Relaxed structures from a DFT study of these cases, among others:
- the reaction Al* + 3 F* → Al vacancy + AlF3(g) at a top Al atom (originally bonded to 5 F) on α-AlF3(01-12) at its fivefold site
- the reaction Al* + 3 F* + Hacac(g) → Al vacancy + AlF2(acac)(g) + HF(g) at a top Al atom (originally bonded to 5 F) on α-AlF3(01-12) at its fivefold site
- the reaction Al* + F* + Hacac(g) → Al(acac)* + HF(g) at a top Al atom (originally bonded to 5 F) on α-AlF3(01-12) at its fivefold site
- the reaction Al(acac)* + 2 F* → Al vacancy + AlF2(acac)(g) at a top Al atom (originally bonded to 5 F) on α-AlF3(01-12) at its fivefold site
- the vacancy left by removing a top Al atom (originally bonded to 5 F) and 3 F on α-AlF3(01-12) at its fivefold site
- the etch reaction AlF3(s) + Hacac(g) → AlF2(acac)(g) + HF(g) of bulk AlF3 (R-3c)
- the reaction Al* + 3 F* + Sn(acac)2(g) → Al vacancy + AlF2(acac)(g) + SnF(acac)(g) at a top Al atom (originally bonded to 5 F) on α-AlF3(01-12) at its fivefold site
- the reaction Al* + F* + Sn(acac)2(g) → Al(acac)* + SnF(acac)(g) at a top Al atom (originally bonded to 5 F) on α-AlF3(01-12) at its fivefold site

They can include metastable forms and reference structures, such as a clean host or a free molecule. Learned potentials proposed many of the starting structures, and made any amorphous part.

A slab (Al48C5F143H7O2), relaxed in r2SCAN+rVV10 with the first 56 atoms held:
205
Lattice="13.872 0 0 0.5614 13.8607 0 0 0 30" pbc="T T F"
F 6.68 0.451 6
F 13.616 0.451 6.001
F 3.353 3.916 6
F 10.285 3.914 6.001
F 6.958 7.379 6.001
F 13.898 7.383 6
F 3.633 10.847 6
F 10.57 10.849 6
F 1.965 0.369 7.363
F 8.901 0.369 7.363
F 3.991 1.794 7.396
F 10.927 1.794 7.397
F 5.574 3.834 7.363
F 12.509 3.834 7.362
F 0.663 5.26 7.395
F 7.6 5.259 7.396
F 2.246 7.3 7.363
F 9.181 7.299 7.362
F 4.272 8.725 7.396
F 11.207 8.725 7.395
F 5.854 10.765 7.363
F 12.791 10.765 7.363
F 0.944 12.19 7.396
F 7.88 12.19 7.396
Al 0.153 0.141 7.579
Al 7.089 0.141 7.579
Al 3.762 3.606 7.579
Al 10.697 3.606 7.58
Al 0.434 7.072 7.579
Al 7.37 7.071 7.579
Al 4.042 10.536 7.579
Al 10.978 10.537 7.579
Al 3.605 0.18 7.966
Al 10.541 0.18 7.967
Al 0.277 3.646 7.966
Al 7.214 3.645 7.967
Al 3.886 7.111 7.966
Al 10.822 7.111 7.965
Al 0.559 10.576 7.966
Al 7.494 10.576 7.966
F 6.93 1.913 8.076
F 13.866 1.913 8.076
F 2.002 3.298 8.083
F 8.938 3.297 8.086
F 3.603 5.378 8.076
F 10.539 5.378 8.075
F 5.611 6.763 8.085
F 12.546 6.763 8.082
F 7.211 8.843 8.075
F 14.147 8.843 8.077
F 2.283 10.227 8.084
F 9.219 10.228 8.083
F 3.883 12.308 8.076
F 10.819 12.308 8.077
F 5.891 13.693 8.084
F 12.827 13.693 8.084
F 4.142 3.339 9.419
F 0.815 6.804 9.421
F 7.746 6.809 9.425
F 4.421 10.271 9.423
F 11.358 10.263 9.416
F 1.098 13.727 9.419
F 8.027 13.733 9.422
F 11.055 3.361 9.465
F 3.295 0.604 9.616
F 10.223 0.599 9.613
F 6.92 4.074 9.618
F 13.846 4.072 9.614
F 3.571 7.539 9.615
F 10.508 7.518 9.618
F 7.176 11.001 9.614
F 14.116 11.002 9.615
F 5.46 0.6 10.885
F 12.396 0.582 10.874
F 0.686 2.007 10.867
F 7.606 2.016 10.88
F 2.137 4.067 10.867
F 4.276 5.487 10.88
F 11.213 5.475 10.944
F 5.734 7.536 10.878
F 12.674 7.526 10.868
F 0.947 8.946 10.88
F 7.879 8.952 10.882
F 2.41 10.994 10.874
F 9.342 10.996 10.874
F 4.557 12.413 10.884
F 11.492 12.401 10.86
F 9.073 4.065 10.954
Al 0.277 0.276 11.13
Al 7.214 0.279 11.137
Al 3.882 3.744 11.134
Al 0.55 7.202 11.136
Al 7.487 7.21 11.142
Al 4.161 10.674 11.138
Al 11.096 10.668 11.128
Al 10.828 3.732 11.236
Al 3.746 0.283 11.35
Al 10.68 0.267 11.339
Al 0.425 3.739 11.347
Al 4.022 7.214 11.349
Al 0.696 10.674 11.346
Al 7.629 10.679 11.348
Al 7.353 3.749 11.355
Al 10.959 7.206 11.355
F 3.493 2.044 11.615
F 10.432 2.01 11.624
F 5.594 3.421 11.593
F 12.565 3.388 11.607
F 7.091 5.517 11.614
F 14.047 5.504 11.617
F 2.27 6.891 11.612
F 9.201 6.898 11.62
F 3.772 8.978 11.616
F 10.706 8.978 11.597
F 5.875 10.356 11.616
F 12.815 10.352 11.611
F 7.379 12.441 11.614
F 14.325 12.437 11.617
F 2.555 13.813 11.615
F 9.487 13.802 11.609
F 6.924 0.743 12.881
F 13.835 0.746 12.866
F 3.586 4.209 12.874
F 7.171 7.685 12.878
F 14.115 7.678 12.872
F 3.849 11.141 12.878
F 10.784 11.132 12.867
F 10.596 4.126 12.978
F 4.143 0.009 13.07
F 0.861 3.457 13.055
F 7.674 3.47 13.072
F 4.41 6.947 13.072
F 11.364 7.002 13.067
F 1.097 10.403 13.067
F 8.012 10.405 13.072
F 11.615 13.782 13.055
F 11.212 2.051 14.284
F 2.132 0.646 14.4
F 4.275 2.144 14.415
F 12.725 4.102 14.353
F 0.964 5.618 14.409
F 7.858 5.627 14.422
F 2.395 7.587 14.417
F 9.323 7.612 14.427
F 4.536 9.084 14.418
F 6.001 11.037 14.442
F 12.95 11.041 14.383
F 1.244 12.543 14.405
F 8.15 12.54 14.396
Al 0.394 0.422 14.502
Al 7.306 0.416 14.531
F 9.062 0.608 14.526
Al 3.982 3.886 14.524
F 5.717 4.112 14.463
Al 0.653 7.349 14.517
Al 7.586 7.358 14.524
F 11.495 9.083 14.453
Al 4.256 10.818 14.525
Al 11.204 10.809 14.508
Al 10.986 3.81 14.756
Al 3.888 0.403 14.904
Al 10.849 0.395 14.858
Al 0.555 3.867 14.884
Al 7.498 3.865 14.91
Al 4.155 7.334 14.911
Al 11.091 7.314 14.904
Al 0.832 10.799 14.895
Al 7.771 10.798 14.908
F 9.238 3.512 15.005
F 10.752 5.573 15.034
F 5.68 0.074 15.102
F 12.646 0.06 15.09
F 7.155 2.05 15.14
F 0.255 2.052 15.137
F 2.362 3.548 15.094
F 3.839 5.537 15.126
F 5.954 7.041 15.104
F 12.91 7.021 15.107
F 0.524 9.003 15.129
F 7.449 9.007 15.141
F 2.629 10.497 15.115
F 9.574 10.498 15.088
F 11.098 12.447 15.147
F 4.126 12.464 15.128
F 3.588 0.805 16.492
O 10.631 0.819 16.55
O 11.321 3.457 16.467
F 0.322 4.275 16.489
F 7.231 4.267 16.507
F 10.83 7.717 16.506
F 3.859 7.75 16.496
F 0.504 11.238 16.475
F 7.518 11.235 16.496
C 11.277 0.836 17.673
C 11.671 3.288 17.666
H 12.681 12.751 17.726
H 11.871 5.398 17.916
C 11.736 2.004 18.252
C 12.027 13.377 18.344
H 11.067 12.863 18.417
C 12.021 4.484 18.485
H 13.068 4.417 18.787
H 12.155 1.94 19.246
H 12.471 13.472 19.331
H 11.414 4.503 19.393

A slab (Al48C5F143H7O2), relaxed in r2SCAN+rVV10 with the first 56 atoms held:
205
Lattice="13.872 0 0 0.5614 13.8607 0 0 0 30" pbc="T T F"
F 6.68 0.451 6
F 13.616 0.451 6.001
F 3.353 3.916 6
F 10.285 3.914 6.001
F 6.958 7.379 6.001
F 13.898 7.383 6
F 3.633 10.847 6
F 10.57 10.849 6
F 1.965 0.369 7.363
F 8.901 0.369 7.363
F 3.991 1.794 7.396
F 10.927 1.794 7.397
F 5.574 3.834 7.363
F 12.509 3.834 7.362
F 0.663 5.26 7.395
F 7.6 5.259 7.396
F 2.246 7.3 7.363
F 9.181 7.299 7.362
F 4.272 8.725 7.396
F 11.207 8.725 7.395
F 5.854 10.765 7.363
F 12.791 10.765 7.363
F 0.944 12.19 7.396
F 7.88 12.19 7.396
Al 0.153 0.141 7.579
Al 7.089 0.141 7.579
Al 3.762 3.606 7.579
Al 10.697 3.606 7.58
Al 0.434 7.072 7.579
Al 7.37 7.071 7.579
Al 4.042 10.536 7.579
Al 10.978 10.537 7.579
Al 3.605 0.18 7.966
Al 10.541 0.18 7.967
Al 0.277 3.646 7.966
Al 7.214 3.645 7.967
Al 3.886 7.111 7.966
Al 10.822 7.111 7.965
Al 0.559 10.576 7.966
Al 7.494 10.576 7.966
F 6.93 1.913 8.076
F 13.866 1.913 8.076
F 2.002 3.298 8.083
F 8.938 3.297 8.086
F 3.603 5.378 8.076
F 10.539 5.378 8.075
F 5.611 6.763 8.085
F 12.546 6.763 8.082
F 7.211 8.843 8.075
F 14.147 8.843 8.077
F 2.283 10.227 8.084
F 9.219 10.228 8.083
F 3.883 12.308 8.076
F 10.819 12.308 8.077
F 5.891 13.693 8.084
F 12.827 13.693 8.084
F 4.143 3.339 9.418
F 0.815 6.805 9.422
F 7.746 6.809 9.424
F 4.421 10.271 9.424
F 11.357 10.262 9.417
F 1.097 13.727 9.42
F 8.028 13.732 9.421
F 11.056 3.36 9.462
F 3.291 0.604 9.615
F 10.221 0.598 9.612
F 6.92 4.075 9.617
F 13.847 4.072 9.614
F 3.572 7.539 9.615
F 10.509 7.519 9.618
F 7.177 11 9.615
F 14.116 11.001 9.615
F 5.457 0.598 10.879
F 12.395 0.583 10.871
F 0.685 2.007 10.869
F 7.605 2.015 10.879
F 2.139 4.068 10.866
F 4.277 5.488 10.879
F 11.214 5.476 10.939
F 5.735 7.537 10.879
F 12.675 7.526 10.869
F 0.948 8.947 10.882
F 7.879 8.951 10.884
F 2.41 10.995 10.878
F 9.341 10.994 10.876
F 4.555 12.413 10.883
F 11.489 12.399 10.858
F 9.073 4.064 10.952
Al 0.274 0.276 11.132
Al 7.211 0.279 11.134
Al 3.884 3.745 11.133
Al 0.55 7.203 11.137
Al 7.488 7.209 11.141
Al 4.16 10.675 11.139
Al 11.095 10.667 11.129
Al 10.829 3.732 11.231
Al 3.743 0.284 11.349
Al 10.679 0.266 11.339
Al 0.427 3.739 11.348
Al 4.023 7.215 11.349
Al 0.695 10.675 11.348
Al 7.629 10.678 11.35
Al 7.354 3.749 11.356
Al 10.96 7.205 11.355
F 3.494 2.045 11.614
F 10.432 2.011 11.621
F 5.595 3.421 11.593
F 12.565 3.389 11.605
F 7.092 5.516 11.615
F 14.047 5.505 11.617
F 2.27 6.892 11.613
F 9.201 6.897 11.619
F 3.772 8.979 11.617
F 10.707 8.976 11.6
F 5.875 10.357 11.617
F 12.814 10.352 11.612
F 7.378 12.441 11.614
F 14.323 12.438 11.617
F 2.552 13.814 11.616
F 9.484 13.804 11.61
F 6.908 0.744 12.874
F 13.828 0.744 12.87
F 3.594 4.214 12.873
F 7.172 7.684 12.878
F 14.115 7.68 12.872
F 3.852 11.142 12.881
F 10.782 11.129 12.869
F 10.594 4.135 12.97
F 11.624 13.773 13.049
F 4.136 0.006 13.068
F 0.871 3.456 13.051
F 7.672 3.468 13.075
F 4.409 6.951 13.072
F 11.365 6.997 13.069
F 1.095 10.408 13.07
F 8.008 10.408 13.075
F 11.209 2.047 14.253
F 12.735 4.111 14.32
F 2.121 0.642 14.407
F 4.27 2.143 14.401
F 0.968 5.622 14.398
F 7.857 5.623 14.426
F 2.397 7.591 14.424
F 9.325 7.604 14.424
F 4.535 9.086 14.424
F 12.945 11.042 14.386
F 1.223 12.549 14.418
F 8.144 12.539 14.407
Al 0.379 0.429 14.512
Al 7.301 0.416 14.52
F 9.057 0.607 14.467
Al 3.982 3.885 14.525
F 5.721 4.102 14.49
Al 0.654 7.35 14.517
Al 7.588 7.356 14.523
F 11.491 9.082 14.461
Al 4.253 10.82 14.53
Al 11.203 10.812 14.511
F 5.999 11.036 14.456
Al 11.002 3.806 14.735
Al 3.881 0.407 14.902
Al 10.84 0.403 14.851
Al 0.555 3.874 14.883
Al 7.508 3.861 14.916
Al 4.156 7.334 14.912
Al 11.093 7.311 14.906
Al 0.827 10.8 14.902
Al 7.77 10.796 14.914
F 9.249 3.511 15.003
F 10.761 5.565 15.048
F 5.676 0.08 15.097
F 12.629 0.083 15.111
F 7.168 2.043 15.15
F 0.253 2.063 15.136
F 2.363 3.551 15.095
F 3.841 5.538 15.122
F 5.957 7.04 15.101
F 12.91 7.022 15.111
F 0.522 9.003 15.127
F 7.454 9.004 15.143
F 2.626 10.502 15.115
F 9.574 10.501 15.091
F 4.124 12.467 15.133
F 11.092 12.454 15.145
O 11.392 3.385 16.413
F 3.59 0.823 16.488
O 10.546 0.82 16.528
F 0.324 4.303 16.482
F 7.266 4.259 16.519
F 3.871 7.743 16.501
F 10.816 7.705 16.508
F 0.501 11.224 16.484
F 7.526 11.23 16.505
C 11.324 3.371 17.678
C 10.707 0.973 17.794
H 11.02 5.452 17.956
H 12.659 4.89 18.214
C 11.037 2.187 18.38
C 11.609 4.642 18.394
H 11.818 12.882 18.399
H 10.084 13.161 18.363
C 11.04 13.617 18.629
H 11.065 2.227 19.459
H 11.421 4.574 19.462
H 11.063 13.833 19.694

A slab (Al48C5F143H7O2), relaxed in r2SCAN+rVV10 with the first 56 atoms held:
205
Lattice="13.872 0 0 0.5614 13.8607 0 0 0 30" pbc="T T F"
F 6.68 0.451 6
F 13.616 0.451 6.001
F 3.353 3.916 6
F 10.285 3.914 6.001
F 6.958 7.379 6.001
F 13.898 7.383 6
F 3.633 10.847 6
F 10.57 10.849 6
F 1.965 0.369 7.363
F 8.901 0.369 7.363
F 3.991 1.794 7.396
F 10.927 1.794 7.397
F 5.574 3.834 7.363
F 12.509 3.834 7.362
F 0.663 5.26 7.395
F 7.6 5.259 7.396
F 2.246 7.3 7.363
F 9.181 7.299 7.362
F 4.272 8.725 7.396
F 11.207 8.725 7.395
F 5.854 10.765 7.363
F 12.791 10.765 7.363
F 0.944 12.19 7.396
F 7.88 12.19 7.396
Al 0.153 0.141 7.579
Al 7.089 0.141 7.579
Al 3.762 3.606 7.579
Al 10.697 3.606 7.58
Al 0.434 7.072 7.579
Al 7.37 7.071 7.579
Al 4.042 10.536 7.579
Al 10.978 10.537 7.579
Al 3.605 0.18 7.966
Al 10.541 0.18 7.967
Al 0.277 3.646 7.966
Al 7.214 3.645 7.967
Al 3.886 7.111 7.966
Al 10.822 7.111 7.965
Al 0.559 10.576 7.966
Al 7.494 10.576 7.966
F 6.93 1.913 8.076
F 13.866 1.913 8.076
F 2.002 3.298 8.083
F 8.938 3.297 8.086
F 3.603 5.378 8.076
F 10.539 5.378 8.075
F 5.611 6.763 8.085
F 12.546 6.763 8.082
F 7.211 8.843 8.075
F 14.147 8.843 8.077
F 2.283 10.227 8.084
F 9.219 10.228 8.083
F 3.883 12.308 8.076
F 10.819 12.308 8.077
F 5.891 13.693 8.084
F 12.827 13.693 8.084
F 4.116 3.34 9.415
F 0.813 6.801 9.423
F 7.744 6.807 9.421
F 4.421 10.269 9.423
F 11.357 10.265 9.417
F 1.1 13.731 9.423
F 8.028 13.736 9.426
F 11.036 3.356 9.464
F 3.299 0.604 9.617
F 10.235 0.597 9.618
F 6.953 4.081 9.616
F 13.879 4.066 9.62
F 3.565 7.538 9.613
F 10.5 7.526 9.612
F 7.178 10.998 9.616
F 14.119 10.996 9.617
F 5.465 0.598 10.893
F 12.408 0.585 10.88
F 0.716 2.004 10.89
F 7.62 2.015 10.899
F 2.145 4.08 10.935
F 4.27 5.484 10.882
F 11.206 5.472 10.903
F 5.728 7.536 10.868
F 12.671 7.523 10.862
F 0.944 8.939 10.887
F 7.873 8.944 10.891
F 2.41 10.99 10.878
F 9.34 10.991 10.876
F 4.563 12.409 10.877
F 11.496 12.399 10.869
Al 0.285 0.272 11.141
Al 7.221 0.275 11.145
Al 3.881 3.737 11.138
F 9.068 4.053 11.058
Al 0.543 7.196 11.14
Al 7.479 7.205 11.136
Al 4.16 10.673 11.138
Al 11.096 10.665 11.132
Al 10.848 3.727 11.232
Al 3.748 0.278 11.349
Al 4.016 7.214 11.344
Al 10.954 7.2 11.342
Al 10.692 0.266 11.353
Al 0.432 3.733 11.371
Al 7.332 3.744 11.356
Al 0.695 10.668 11.351
Al 7.63 10.674 11.352
F 5.581 3.383 11.51
F 3.483 2.038 11.621
F 10.442 2.011 11.64
F 12.583 3.358 11.572
F 7.071 5.512 11.605
F 14.035 5.499 11.623
F 2.265 6.886 11.612
F 9.192 6.886 11.609
F 3.77 8.977 11.615
F 10.702 8.971 11.592
F 12.814 10.346 11.612
F 5.875 10.354 11.616
F 7.384 12.437 11.622
F 14.327 12.431 11.62
F 2.562 13.797 11.616
F 9.494 13.799 11.612
F 6.925 0.741 12.889
F 13.857 0.739 12.881
F 3.718 4.199 12.909
F 7.148 7.647 12.88
F 14.105 7.653 12.881
F 3.853 11.145 12.88
F 10.782 11.121 12.869
F 10.746 4.152 12.957
F 11.36 6.985 13.047
F 0.827 3.479 13.099
F 7.413 3.498 13.11
F 4.409 6.953 13.065
F 1.095 10.383 13.069
F 8.011 10.385 13.073
F 4.703 13.848 13.068
F 11.649 13.8 13.062
F 2.143 0.624 14.444
F 9.078 0.598 14.434
F 11.293 2.048 14.394
F 4.314 2.132 14.353
F 2.379 7.587 14.394
F 9.292 7.581 14.365
F 4.535 9.082 14.423
F 11.479 9.063 14.423
F 6.005 11.027 14.433
F 12.949 11.012 14.396
F 1.253 12.522 14.386
F 8.171 12.512 14.401
Al 0.394 0.398 14.523
Al 7.34 0.384 14.526
F 12.721 4.109 14.517
F 0.959 5.608 14.497
F 7.801 5.589 14.531
Al 0.633 7.338 14.533
Al 7.566 7.344 14.527
Al 4.26 10.82 14.528
Al 11.201 10.792 14.513
F 9.233 3.378 14.626
Al 4.007 3.861 14.58
Al 10.963 3.806 14.756
Al 3.913 0.398 14.894
Al 10.861 0.37 14.895
Al 7.562 3.803 14.94
F 5.732 4.053 14.938
Al 4.128 7.339 14.895
Al 11.063 7.304 14.879
Al 0.834 10.787 14.9
Al 7.775 10.778 14.913
Al 0.564 3.845 14.963
F 10.691 5.568 14.993
F 12.659 0.027 15.113
F 5.704 0.054 15.081
F 2.387 3.513 15.111
F 3.819 5.54 15.092
F 5.93 7.037 15.109
F 12.877 7.015 15.103
F 0.52 8.987 15.145
F 7.443 8.986 15.149
F 2.637 10.489 15.11
F 9.57 10.468 15.093
F 11.088 12.425 15.128
F 0.271 2.03 15.16
F 7.196 2.001 15.218
F 4.144 12.463 15.152
F 10.558 0.704 16.506
F 3.684 0.875 16.477
O 10.932 3.604 16.526
F 3.837 7.725 16.49
F 10.748 7.722 16.464
F 0.54 11.23 16.479
F 7.495 11.214 16.496
O 7.881 4.143 16.64
F 0.4 4.208 16.584
C 10.642 3.216 17.692
C 8.102 3.53 17.763
H 6.201 2.622 18.018
H 12.694 3.288 18.232
H 11.928 1.697 18.327
C 9.341 3.156 18.252
C 11.788 2.764 18.533
C 6.877 3.274 18.581
H 6.347 4.216 18.739
H 9.318 2.729 19.245
H 7.094 2.811 19.54
H 11.597 2.882 19.598
